Relaxed crystal structures

Cs2NaYCl6 (Fm-3m), relaxed in PBE:
{"group": "Fm-3m", "cell": {"a": 10.902}, "sites": [["Cs", "8c", 0.25, 0.25, 0.25], ["Na", "4a", 0, 0, 0], ["Y", "4b", 0.5, 0.5, 0.5], ["Cl", "24e", 0.2577, 0, 0]]}

Cs2NaYBr6 (Fm-3m), relaxed in PBE:
{"group": "Fm-3m", "cell": {"a": 11.5}, "sites": [["Cs", "8c", 0.25, 0.25, 0.25], ["Na", "4a", 0, 0, 0], ["Y", "4b", 0.5, 0.5, 0.5], ["Br", "24e", 0.2568, 0, 0]]}

Na3YBr6 (P21/c), relaxed in PBE:
{"group": "P2_1/n", "cell": {"a": 7.302, "b": 7.756, "c": 10.944, "beta": 90.45}, "sites": [["Y", "2a", 0, 0, 0], ["Na", "2d", 0, 0, 0.5], ["Na", "4e", 0.53, 0.9173, 0.2391], ["Br", "4e", 0.142, 0.0634, 0.2369], ["Br", "4e", 0.6866, 0.1815, 0.0662], ["Br", "4e", 0.1702, 0.3041, 0.9189]]}

NaYCl4 (P2/c), relaxed in PBE:
{"group": "P2/c", "cell": {"a": 6.475, "b": 7.768, "c": 6.877, "beta": 92.92}, "sites": [["Y", "2e", 0, 0.1548, 0.25], ["Na", "2f", 0.5, 0.6429, 0.25], ["Cl", "4g", 0.2206, 0.1059, 0.9348], ["Cl", "4g", 0.2566, 0.3731, 0.4046]]}

Na3YCl6 (R-3), relaxed in PBE:
{"group": "R-3", "cell": {"a": 7.024, "c": 19.73}, "sites": [["Y", "3a", 0, 0, 0], ["Na", "3b", 0, 0, 0.5], ["Na", "6c", 0, 0, 0.3116], ["Cl", "18f", 0.2964, 0.9644, 0.0743]]}

NaYBr4 (P2/m), relaxed in PBE:
{"group": "P2/m", "cell": {"a": 14.607, "b": 4.229, "c": 14.138, "beta": 100.46}, "sites": [["Y", "1a", 0, 0, 0], ["Y", "2m", 0.4511, 0, 0.7534], ["Na", "1h", 0.5, 0.5, 0.5], ["Na", "2n", 0.256, 0.5, -0.0149], ["Br", "2n", 0.044, 0.5, 0.8794], ["Br", "2m", 0.1826, 0, 0.0952], ["Br", "2m", 0.3131, 0, 0.8637], ["Br", "2n", 0.4539, 0.5, 0.1335], ["Br", "2m", 0.5816, 0, 0.6355], ["Br", "2n", 0.3553, 0.5, 0.6396]]}

NaYI2Br2 (P2/m), relaxed in PBE:
{"group": "P2/m", "cell": {"a": 15.044, "b": 4.418, "c": 14.8, "beta": 95.99}, "sites": [["Y", "1a", 0, 0, 0], ["Y", "2m", 0.4519, 0, 0.7514], ["Na", "1h", 0.5, 0.5, 0.5], ["Na", "2n", 0.2527, 0.5, 0.9772], ["I", "2n", 0.046, 0.5, 0.8668], ["Br", "2m", 0.1746, 0, 0.0785], ["Br", "2m", 0.3259, 0, 0.875], ["I", "2n", 0.4421, 0.5, 0.1414], ["Br", "2m", 0.5716, 0, 0.623], ["I", "2n", 0.3429, 0.5, 0.6436]]}

Na3Y3I4Br8 (P2/m), relaxed in PBE:
{"group": "P2/m", "cell": {"a": 14.878, "b": 4.348, "c": 14.847, "beta": 95.33}, "sites": [["Y", "1a", 0, 0, 0], ["Y", "2m", 0.4488, 0, 0.7512], ["Na", "1h", 0.5, 0.5, 0.5], ["Na", "2n", 0.2491, 0.5, 0.9807], ["Br", "2n", 0.0506, 0.5, 0.8876], ["Br", "2m", 0.1721, 0, 0.0861], ["Br", "2m", 0.3199, 0, 0.8746], ["I", "2n", 0.4443, 0.5, 0.1407], ["Br", "2m", 0.5716, 0, 0.6235], ["I", "2n", 0.3387, 0.5, 0.643]]}

Na3Y3I4Br8 (P2/m), relaxed in PBE:
{"group": "P2/m", "cell": {"a": 14.713, "b": 4.354, "c": 14.2, "beta": 103.17}, "sites": [["Y", "1a", 0, 0, 0], ["Y", "2m", 0.4454, 0, 0.7532], ["Na", "1h", 0.5, 0.5, 0.5], ["Na", "2n", 0.2589, 0.5, 0.9825], ["I", "2n", 0.0333, 0.5, 0.8584], ["Br", "2m", 0.188, 0, 0.0877], ["Br", "2m", 0.317, 0, 0.8681], ["Br", "2n", 0.4589, 0.5, 0.1368], ["Br", "2m", 0.574, 0, 0.6398], ["I", "2n", 0.3307, 0.5, 0.6233]]}

Na3Y3I2Br10 (P2/m), relaxed in PBE:
{"group": "P2/m", "cell": {"a": 14.542, "b": 4.291, "c": 14.219, "beta": 102.15}, "sites": [["Y", "1a", 0, 0, 0], ["Y", "2m", 0.4431, 0, 0.7537], ["Na", "1h", 0.5, 0.5, 0.5], ["Na", "2n", 0.2563, 0.5, 0.9879], ["Br", "2n", 0.0416, 0.5, 0.8813], ["Br", "2m", 0.1855, 0, 0.0967], ["Br", "2m", 0.3121, 0, 0.8695], ["Br", "2n", 0.4601, 0.5, 0.1361], ["Br", "2m", 0.5741, 0, 0.6395], ["I", "2n", 0.3274, 0.5, 0.6246]]}

Na3YI6 (R-3), relaxed in PBE:
{"group": "R-3", "cell": {"a": 7.905, "c": 22.658}, "sites": [["Y", "3a", 0, 0, 0], ["Na", "3b", 0, 0, 0.5], ["Na", "6c", 0, 0, 0.322], ["I", "18f", 0.3048, 0.9806, 0.0779]]}

NaSrYI6 (P-31c), relaxed in PBE:
{"group": "P-31c", "cell": {"a": 8.034, "c": 14.48}, "sites": [["Na", "2b", 0, 0, 0], ["Sr", "2c", "1/3", "2/3", 0.25], ["Y", "2d", "2/3", "1/3", 0.25], ["I", "12i", 0.3593, 0.0237, 0.1273]]}
